Relaxed surfaces of LaAl3C3 (P63mc)

Miller indices refer to the conventional cell with roughly a = 3.5 Å, c = 17.6 Å. A slab's termination, or an adsorbate's site, needn't be the most stable one. Unless it was free, the lattice is the bulk crystal's, which may come from another functional.

A (0001) slab (12 Al, 12 C and 4 La atoms), relaxed in r2SCAN with the first 18 atoms held:
28
Lattice="3.4868 0 0 0 6.0394 0 0 0 33.6056" pbc="T T F"
C 1.743 1.007 12.246
C 0 4.026 12.246
Al 0 2.013 12.456
Al 1.743 5.033 12.456
Al 1.743 1.007 14.262
Al 0 4.026 14.262
C 0 2.013 14.818
C 1.743 5.033 14.818
La 0 0 16.803
La 1.743 3.02 16.803
C 1.743 1.007 18.456
C 0 4.026 18.456
Al 0 2.013 19.259
Al 1.743 5.033 19.259
C 0 2.013 21.229
C 1.743 5.033 21.229
Al 1.743 1.007 21.439
Al 0 4.026 21.439
La 0 0.058 8.123
C 1.743 5.073 9.463
C 0 1.936 9.653
Al 0 3.904 10.218
Al 1.743 1.154 10.316
Al 0 1.895 23.19
Al 1.743 5.144 23.342
C 1.743 1.081 23.725
C 0 3.952 23.928
La 1.743 2.919 25.374

A (10-10) slab (24 Al, 24 C and 8 La atoms), relaxed in r2SCAN with the first 28 atoms held:
56
Lattice="3.4868 0 0 0 17.9656 0 0 0 28.7253" pbc="T T F"
C 1.743 1.745 11.846
Al 1.743 4.728 11.846
C 1.743 7.09 11.846
Al 1.743 11.531 11.846
C 1.743 13.501 11.846
Al 1.743 15.516 11.846
La 0 0.092 12.853
La 0 9.075 12.853
Al 1.743 2.548 13.859
C 1.743 4.518 13.859
Al 1.743 6.534 13.859
C 1.743 10.728 13.859
Al 1.743 13.711 13.859
C 1.743 16.073 13.859
C 0 1.745 14.866
Al 0 4.728 14.866
C 0 7.09 14.866
Al 0 11.531 14.866
C 0 13.501 14.866
Al 0 15.516 14.866
La 1.743 0.092 15.872
La 1.743 9.075 15.872
Al 0 2.548 16.879
C 0 4.518 16.879
Al 0 6.534 16.879
C 0 10.728 16.879
Al 0 13.711 16.879
C 0 16.073 16.879
C 1.743 4.521 8.075
Al 1.743 6.445 8.21
Al 1.743 2.631 8.274
C 0 1.697 8.894
C 0 7.186 8.873
Al 0 4.642 8.954
La 1.743 9.3 9.604
La 1.743 17.884 9.616
Al 0 2.517 10.926
C 0 4.511 10.932
Al 0 6.583 10.879
C 0 10.667 10.873
C 0 15.974 10.874
Al 0 13.901 11.023
Al 1.743 4.918 17.702
Al 1.743 11.5 17.799
C 1.743 13.494 17.793
Al 1.743 15.566 17.846
C 1.743 1.685 17.852
C 1.743 6.991 17.852
La 0 0.317 19.121
La 0 8.902 19.109
C 1.743 10.68 19.831
Al 1.743 13.625 19.771
C 1.743 16.169 19.853
Al 0 11.614 20.451
Al 0 15.427 20.515
C 0 13.504 20.65

A (0001) slab (6 Al, 6 C and 2 La atoms), relaxed in r2SCAN with the first 7 atoms held:
14
Lattice="3.4868 0 0 -1.7434 3.0197 0 0 0 31.7999" pbc="T T F"
C 0 2.013 12.014
Al 1.743 1.007 12.817
C 1.743 1.007 14.787
Al 0 2.013 14.997
Al 1.743 1.007 16.803
C 0 2.013 17.359
La 0 0 19.344
Al 0 2.013 7.827
C 1.743 1.007 8.219
La 0 0 10.37
C 1.743 1.007 20.978
Al 0 2.013 21.811
C 0 2.013 23.807
Al 1.743 1.007 23.943

A (10-11) slab (24 Al, 24 C and 8 La atoms), relaxed in r2SCAN with the first 21 atoms held:
56
Lattice="3.4868 0 0 1.7434 18.2176 0 0 0 27.716" pbc="T T F"
C 1.743 0.887 11.657
Al 1.743 3.828 12.152
C 3.487 9.912 12.154
La 1.743 17.307 12.376
C 1.743 6.157 12.543
Al 3.487 12.854 12.648
C 3.487 15.183 13.04
Al 1.743 10.537 13.28
C 1.743 12.48 13.606
Al 1.743 1.345 13.776
La 3.487 7.948 13.865
Al 1.743 14.468 13.94
C 1.743 3.288 14.102
Al 1.743 5.275 14.437
C 3.487 0.386 14.635
Al 3.487 3.328 15.13
C 1.743 9.411 15.132
La 3.487 16.806 15.354
C 3.487 5.657 15.521
Al 1.743 12.353 15.626
C 1.743 14.682 16.018
La 3.487 9.238 7.856
Al 1.743 2.323 8.204
C 1.743 4.234 8.342
C 3.487 1.417 8.723
Al 1.743 6.11 8.711
C 1.743 10.279 9.141
Al 3.487 4.054 9.211
La 3.487 17.672 9.218
C 3.487 6.903 9.413
Al 1.743 13.62 9.891
C 1.743 15.649 10.11
Al 3.487 11.009 10.332
C 3.487 12.993 10.553
Al 3.487 1.789 10.883
La 1.743 8.416 10.931
Al 3.487 15.053 11.051
C 3.487 3.776 11.172
Al 3.487 5.752 11.485
Al 3.487 10.031 16.186
C 3.487 12.012 16.478
Al 3.487 0.754 16.747
Al 3.487 14.03 16.898
C 3.487 2.692 17.025
La 1.743 7.266 17.199
Al 3.487 4.745 17.384
C 3.487 18.013 17.541
Al 1.743 2.96 17.85
C 3.487 9.09 18.09
C 1.743 4.925 18.183
Al 3.487 11.695 18.444
La 1.743 16.482 18.637
Al 1.743 9.761 18.896
C 3.487 14.404 18.954
C 1.743 11.602 19.329
Al 1.743 13.494 19.451

A (20-21) slab (42 Al, 42 C and 14 La atoms), relaxed in r2SCAN with the first 43 atoms held:
98
Lattice="3.4868 0 0 1.7434 36.0578 0 0 0 28.2609" pbc="T T F"
La 1.743 26.692 11.877
Al 1.743 4.29 12.015
C 3.487 15.679 11.962
C 1.743 6.643 12.212
Al 3.487 20.104 12.334
C 3.487 22.067 12.499
Al 1.743 11.069 12.584
La 1.743 35.643 12.629
C 1.743 13.032 12.749
Al 3.487 24.076 12.667
Al 1.743 15.04 12.918
C 3.487 28.255 13.019
C 1.743 19.22 13.269
Al 3.487 31.228 13.268
La 3.487 8.537 13.382
Al 1.743 22.192 13.519
C 3.487 33.581 13.466
C 1.743 24.546 13.717
Al 1.743 1.949 13.838
C 1.743 3.912 14.003
La 3.487 17.488 14.134
Al 1.743 28.971 14.089
Al 1.743 5.921 14.172
C 1.743 30.934 14.254
Al 1.743 32.943 14.423
C 1.743 10.1 14.523
C 3.487 1.064 14.774
Al 1.743 13.073 14.773
La 3.487 26.439 14.886
Al 3.487 4.037 15.024
C 1.743 15.426 14.971
C 3.487 6.39 15.222
Al 1.743 19.851 15.343
C 1.743 21.815 15.508
Al 3.487 10.816 15.593
La 3.487 35.391 15.639
Al 1.743 23.823 15.676
C 3.487 12.779 15.758
Al 3.487 14.788 15.927
C 1.743 28.002 16.028
C 3.487 18.967 16.278
Al 1.743 30.975 16.278
La 1.743 8.284 16.391
Al 1.743 2.526 8.218
C 1.743 4.423 8.221
Al 1.743 6.323 8.533
C 3.487 1.544 8.753
La 3.487 27.246 8.764
Al 3.487 4.456 9.112
C 3.487 6.999 9.259
La 3.487 35.801 9.382
C 1.743 22.305 9.647
Al 1.743 20.383 9.677
Al 1.743 24.212 9.882
C 1.743 28.397 9.968
La 1.743 9.047 10.164
C 3.487 19.509 10.263
Al 3.487 22.235 10.521
Al 1.743 31.766 10.472
C 1.743 33.786 10.53
C 3.487 25.009 10.582
Al 3.487 2.144 10.849
La 1.743 17.58 10.936
C 3.487 4.129 11.075
Al 3.487 29.215 11.092
Al 3.487 6.222 11.203
C 3.487 31.19 11.187
C 3.487 10.314 11.534
Al 3.487 33.297 11.484
C 1.743 1.219 11.656
Al 3.487 13.499 11.944
Al 3.487 22.102 16.351
C 1.743 33.351 16.483
C 3.487 24.199 16.662
Al 3.487 1.607 16.875
C 3.487 3.573 16.994
Al 3.487 28.691 17.014
Al 3.487 5.768 17.15
C 3.487 30.677 17.165
La 1.743 17.427 17.439
Al 3.487 32.741 17.398
C 3.487 10.043 17.508
Al 1.743 4.007 17.731
Al 3.487 12.564 17.73
C 1.743 0.639 17.757
C 1.743 5.987 17.878
C 3.487 15.402 17.939
La 1.743 25.968 18.104
Al 1.743 10.697 18.302
Al 1.743 14.5 18.502
C 1.743 12.591 18.602
C 3.487 27.672 18.941
La 1.743 35.286 18.9
Al 3.487 30.666 19.158
C 3.487 33.087 19.459
Al 1.743 28.564 19.64
C 1.743 30.415 20.018
Al 1.743 32.338 20.082
